Relaxed structures: I4/mmm La2O2Te(101) on Fm-3m SrF2(111)

2 cells of La2O2Te(101) on 4 of SrF2(111), with [010] along [10-1]; the film is strained by +3.2% and −0.7% in the plane and −0.5% along its normal. The learned potential PET-MAD placed the film on the substrate, for up to three pairs of terminations. DFT then relaxed up to 6 Å on each side of the interface, with the rest of the substrate held and the rest of the film rigid, and the same atoms of each slab alone.

The interface (48 F, 20 La, 20 O, 24 Sr and 10 Te atoms), relaxed in r2SCAN+rVV10:
122
Lattice="4.0827 0 0 0 14.143 0 0 0 51.2" pbc="T T F"
F 0.004 0.002 6.539
F 2.046 3.538 6.539
F 0.004 7.074 6.539
F 2.046 10.609 6.539
Sr 2.043 1.178 7.354
Sr 0.002 4.714 7.354
Sr 2.043 8.249 7.354
Sr 0.002 11.785 7.354
F 0.004 2.357 8.193
F 2.045 5.893 8.193
F 0.004 9.428 8.193
F 2.045 12.964 8.193
F 2.043 1.18 9.831
F 0.001 4.716 9.831
F 2.043 8.252 9.831
F 0.001 11.787 9.831
Sr 4.081 2.357 10.67
Sr 2.039 5.893 10.67
Sr 4.081 9.429 10.67
Sr 2.039 12.965 10.67
F 0 0 11.507
F 2.041 3.536 11.507
F 0 7.072 11.507
F 2.041 10.607 11.507
F 0 2.357 13.174
F 2.041 5.893 13.174
F 0 9.429 13.174
F 2.041 12.964 13.174
Sr 0 0 14.007
Sr 2.041 3.536 14.007
Sr 0 7.072 14.007
Sr 2.041 10.607 14.007
F 2.041 1.179 14.841
F 0 4.714 14.841
F 2.041 8.25 14.841
F 0 11.786 14.841
F 0 0 16.507
F 2.041 3.536 16.507
F 0 7.072 16.507
F 2.041 10.607 16.507
Sr 2.041 1.179 17.341
Sr 0 4.714 17.341
Sr 2.041 8.25 17.341
Sr 0 11.786 17.341
F 0 2.357 18.174
F 2.041 5.893 18.174
F 0 9.429 18.174
F 2.041 12.964 18.174
F 2.041 1.179 19.841
F 0 4.714 19.841
F 2.041 8.25 19.841
F 0 11.786 19.841
Sr 0.02 2.338 20.671
Sr 2.079 5.916 20.676
Sr 4.061 9.41 20.671
Sr 2.003 12.987 20.676
F 2.075 3.565 21.48
F 0.073 7.049 21.541
F 2.008 10.636 21.481
F 4.01 14.12 21.541
F 0.064 2.28 23.131
F 4.02 9.353 23.131
F 2.226 5.989 23.206
F 1.858 13.06 23.207
Sr 2.32 3.634 23.895
Sr 1.765 10.705 23.896
Sr 0.188 7.043 24.135
Sr 3.895 14.114 24.136
F 0.309 4.604 24.7
F 3.775 11.674 24.703
F 1.883 1.367 24.828
F 2.201 8.437 24.828
La 0.852 2.603 26.867
O 2.873 3.627 26.948
La 3.239 9.676 26.865
O 1.218 10.7 26.947
Te 3.139 0.06 27.93
Te 0.952 7.132 27.931
O 0.916 3.373 28.999
O 3.175 10.445 28.997
La 2.951 4.55 29.225
La 1.14 11.621 29.224
La 0.98 1.566 30.57
La 3.11 8.637 30.57
O 3.017 2.767 30.898
O 1.075 9.839 30.898
Te 1.026 5.988 31.868
Te 3.067 13.059 31.868
O 1.026 2.13 32.846
O 3.067 9.201 32.846
La 3.066 3.291 33.218
La 1.024 10.362 33.218
La 1.026 0.341 34.424
La 3.067 7.412 34.424
O 3.066 1.499 34.801
O 1.025 8.571 34.801
Te 1.026 4.713 35.773
Te 3.067 11.785 35.773
O 1.026 0.855 36.751
O 3.067 7.927 36.751
La 3.066 2.016 37.124
La 1.024 9.088 37.124
La 3.067 6.138 38.329
La 1.026 13.209 38.329
O 3.066 0.225 38.707
O 1.025 7.296 38.707
Te 1.026 3.439 39.678
Te 3.067 10.511 39.678
O 3.068 6.666 40.643
O 1.027 13.737 40.643
La 3.066 0.812 40.951
La 1.024 7.884 40.951
La 3.069 4.904 42.311
La 1.028 11.976 42.311
O 1.027 6.093 42.565
O 3.068 13.164 42.565
Te 1.026 2.273 43.574
Te 3.068 9.344 43.574
O 3.07 5.845 44.526
O 1.029 12.916 44.526
La 1.027 6.875 44.65
La 3.068 13.947 44.65

The strained slab of I4/mmm La2O2Te(101) alone (20 La, 20 O and 10 Te atoms), relaxed in r2SCAN+rVV10:
50
Lattice="4.0827 0 0 0 14.143 0 0 0 32" pbc="T T F"
La 1.026 2.584 7.105
La 3.067 9.656 7.105
O 3.067 3.61 7.212
O 1.026 10.682 7.212
Te 3.067 0.143 8.207
Te 1.026 7.215 8.207
O 1.026 3.381 9.189
O 3.067 10.452 9.189
La 3.067 4.565 9.434
La 1.025 11.636 9.434
La 1.026 1.582 10.797
La 3.067 8.653 10.797
O 3.067 2.802 11.12
O 1.026 9.874 11.12
Te 1.026 6.013 12.093
Te 3.068 13.084 12.093
O 1.026 2.155 13.071
O 3.068 9.226 13.071
La 3.066 3.316 13.444
La 1.025 10.388 13.444
La 1.026 0.366 14.649
La 3.068 7.438 14.649
O 3.067 1.524 15.027
O 1.025 8.596 15.027
Te 1.026 4.739 15.998
Te 3.068 11.81 15.998
O 1.026 0.88 16.976
O 3.068 7.952 16.976
La 3.066 2.042 17.349
La 1.025 9.113 17.349
La 3.068 6.163 18.555
La 1.026 13.235 18.555
O 3.067 0.25 18.932
O 1.025 7.322 18.932
Te 1.026 3.464 19.904
Te 3.068 10.536 19.904
O 3.069 6.691 20.868
O 1.027 13.762 20.868
La 3.066 0.838 21.177
La 1.025 7.909 21.177
La 3.07 4.93 22.536
La 1.029 12.001 22.536
O 1.028 6.118 22.79
O 3.069 13.189 22.79
Te 1.027 2.298 23.799
Te 3.068 9.369 23.799
O 3.071 5.87 24.751
O 1.029 12.941 24.751
La 1.028 6.901 24.875
La 3.069 13.972 24.875
